Relaxed structures from a DFT study of these cases:
- Ta in place of one Al atom in the top plane of the Al-terminated Al3Ta(110) surface
- Ta in place of one Al atom 1.1 Å below the Al-terminated Al3Ta(110) surface
- Ta in place of one Al atom 4.0 Å below the Al-terminated Al3Ta(110) surface
- Ta in place of one Al atom 5.3 Å below the Al-terminated Al3Ta(110) surface

They can include metastable forms, forms that only their symmetry keeps from distorting, and reference structures, such as a clean host or a free molecule. Many lattices were held, and may come from another functional. Learned potentials proposed many of the starting structures, and made any amorphous part.

A slab (41 Al and 13 Ta atoms), relaxed in rev-vdW-DF2 with the first 18 atoms held:
54
Lattice="8.5481 0 0 -4.2741 8.1571 0 0 0 24.4" pbc="T T F"
Al 2.137 1.359 5.5
Al 6.411 1.359 5.5
Al -2.137 4.079 5.5
Al 2.137 4.079 5.5
Al -2.137 6.798 5.5
Al 2.137 6.798 5.5
Ta 0 0 6.859
Al 4.274 0 6.859
Al 0 2.719 6.859
Ta 4.274 2.719 6.859
Ta 0 5.438 6.859
Al 4.274 5.438 6.859
Al 2.137 1.359 8.219
Al 6.411 1.359 8.219
Al -2.137 4.079 8.219
Al 2.137 4.079 8.219
Al -2.137 6.798 8.219
Al 2.137 6.798 8.219
Al 0.001 0 9.583
Ta 4.274 0 9.597
Ta -0.002 2.721 9.612
Al 4.275 2.719 9.59
Al 0.001 5.438 9.59
Ta 4.276 5.436 9.612
Al 2.132 1.363 10.938
Al 6.411 1.358 10.948
Al 2.137 4.078 10.949
Al -2.137 6.799 10.948
Al 2.142 6.794 10.938
Al -2.137 4.078 10.952
Ta 0 0 12.295
Al 4.274 0 12.294
Al -0.012 2.72 12.329
Ta 4.265 2.721 12.31
Ta 0.009 5.435 12.31
Al 4.287 5.437 12.329
Al 2.122 1.361 13.63
Al 2.152 6.795 13.629
Al 6.4 1.345 13.668
Al -2.138 4.078 13.677
Al 2.137 4.079 13.656
Al -2.126 6.812 13.668
Ta 4.274 0 14.975
Ta -0.058 2.767 15.047
Ta 4.332 5.389 15.047
Al 0 0 15.213
Al 4.31 2.683 15.217
Al -0.037 5.473 15.216
Al 2.15 1.358 16.271
Al 2.137 4.078 16.326
Al 2.124 6.798 16.271
Al 6.377 1.349 16.382
Ta -2.137 4.078 16.407
Al -2.104 6.808 16.382

A slab (41 Al and 13 Ta atoms), relaxed in rev-vdW-DF2 with the first 18 atoms held:
54
Lattice="8.5481 0 0 -4.2741 8.1571 0 0 0 24.4" pbc="T T F"
Al 2.137 1.359 5.5
Al 6.411 1.359 5.5
Al -2.137 4.079 5.5
Al 2.137 4.079 5.5
Al -2.137 6.798 5.5
Al 2.137 6.798 5.5
Ta 0 0 6.859
Al 4.274 0 6.859
Al 0 2.719 6.859
Ta 4.274 2.719 6.859
Ta 0 5.438 6.859
Al 4.274 5.438 6.859
Al 2.137 1.359 8.219
Al 6.411 1.359 8.219
Al -2.137 4.079 8.219
Al 2.137 4.079 8.219
Al -2.137 6.798 8.219
Al 2.137 6.798 8.219
Al 0.001 0 9.565
Ta 4.274 0 9.609
Ta 0 2.722 9.614
Al 4.274 2.714 9.595
Al 0 5.443 9.595
Ta 4.274 5.435 9.614
Al 2.141 1.36 10.942
Al 6.407 1.36 10.942
Al -2.137 4.079 10.949
Al 2.137 4.079 10.949
Al -2.133 6.797 10.942
Al 2.133 6.797 10.942
Ta -0.001 0 12.246
Al 4.274 0 12.337
Al 0.001 2.741 12.322
Ta 4.273 2.706 12.332
Al 4.274 5.415 12.322
Ta -0.001 5.451 12.332
Al 2.122 1.378 13.658
Al 6.425 1.378 13.658
Al 2.136 4.078 13.668
Al 6.41 4.078 13.668
Al -2.153 6.779 13.658
Al 2.151 6.779 13.658
Ta 4.273 0 15.03
Ta -0.001 2.797 15.048
Ta 4.273 5.359 15.047
Ta 8.547 0 15.063
Al 4.273 2.678 15.309
Al -0.001 5.479 15.309
Al 2.066 1.346 16.33
Al 6.479 1.346 16.33
Al 2.136 4.078 16.306
Al 6.41 4.078 16.306
Al -2.208 6.811 16.33
Al 2.205 6.811 16.33

A slab (41 Al and 13 Ta atoms), relaxed in rev-vdW-DF2 with the first 18 atoms held:
54
Lattice="8.5481 0 0 -4.2741 8.1571 0 0 0 24.4" pbc="T T F"
Al 2.137 1.359 5.5
Al 6.411 1.359 5.5
Al -2.137 4.079 5.5
Al 2.137 4.079 5.5
Al -2.137 6.798 5.5
Al 2.137 6.798 5.5
Ta 0 0 6.859
Al 4.274 0 6.859
Al 0 2.719 6.859
Ta 4.274 2.719 6.859
Ta 0 5.438 6.859
Al 4.274 5.438 6.859
Al 2.137 1.359 8.219
Al 6.411 1.359 8.219
Al -2.137 4.079 8.219
Al 2.137 4.079 8.219
Al -2.137 6.798 8.219
Al 2.137 6.798 8.219
Al 0 0.015 9.585
Ta 0 2.736 9.623
Al 4.275 2.704 9.586
Al 0 5.438 9.599
Ta 4.274 5.438 9.582
Ta 0 8.14 9.623
Al 2.137 1.36 10.953
Al 6.411 1.36 10.953
Al 2.164 4.066 10.954
Al 6.384 4.066 10.954
Al -2.164 6.811 10.954
Al 2.164 6.81 10.954
Ta 0 0.06 12.318
Al 0.002 2.742 12.333
Ta 4.274 2.659 12.318
Ta 0 5.438 12.331
Al 0.002 8.134 12.332
Ta 4.275 5.438 12.387
Al 2.137 1.36 13.668
Al 6.411 1.36 13.669
Al 2.165 4.063 13.707
Al 6.384 4.063 13.707
Al -2.164 6.814 13.706
Al 2.165 6.813 13.707
Ta 0 2.724 15.035
Ta 0 8.153 15.035
Al 0 5.438 15.234
Ta 4.274 5.438 15.16
Al -0.001 0.015 15.3
Al 4.274 2.705 15.3
Al 2.137 1.36 16.326
Al 6.41 1.36 16.327
Al -2.119 4.068 16.361
Al 2.119 4.068 16.36
Al -2.119 6.809 16.36
Al 2.119 6.808 16.36

A slab (41 Al and 13 Ta atoms), relaxed in rev-vdW-DF2 with the first 18 atoms held:
54
Lattice="8.5481 0 0 -4.2741 8.1571 0 0 0 24.4" pbc="T T F"
Al 2.137 1.359 5.5
Al 6.411 1.359 5.5
Al -2.137 4.079 5.5
Al 2.137 4.079 5.5
Al -2.137 6.798 5.5
Al 2.137 6.798 5.5
Ta 0 0 6.859
Al 4.274 0 6.859
Al 0 2.719 6.859
Ta 4.274 2.719 6.859
Ta 0 5.438 6.859
Al 4.274 5.438 6.859
Al 2.137 1.359 8.219
Al 6.411 1.359 8.219
Al -2.137 4.079 8.219
Al 2.137 4.079 8.219
Al -2.137 6.798 8.219
Al 2.137 6.798 8.219
Al 0 0 9.598
Ta 4.274 0 9.622
Ta 0.032 2.724 9.641
Al 4.241 2.715 9.595
Al 0.033 5.443 9.595
Ta 4.242 5.433 9.641
Al 2.137 1.314 10.967
Al 6.41 1.373 10.964
Al -2.137 4.079 10.96
Ta 2.137 4.078 10.994
Al -2.136 6.784 10.964
Al 2.137 6.843 10.967
Ta 0 0 12.337
Al 4.274 0 12.342
Ta 4.241 2.724 12.333
Ta 0.032 5.432 12.333
Al 0.024 2.714 12.359
Al 4.25 5.443 12.359
Al 2.111 1.351 13.69
Al 6.407 1.361 13.682
Al -2.138 4.078 13.668
Al -2.134 6.796 13.682
Al 2.161 6.805 13.69
Al 2.136 4.079 13.753
Ta 4.273 0 15.05
Ta -0.017 2.715 15.07
Ta 4.289 5.442 15.07
Al 8.547 0 15.293
Al 4.26 2.721 15.301
Al 0.011 5.436 15.3
Al 2.133 1.361 16.335
Al 6.405 1.356 16.324
Al 6.41 4.079 16.317
Al -2.133 6.801 16.324
Al 2.138 6.795 16.335
Al 2.135 4.078 16.365
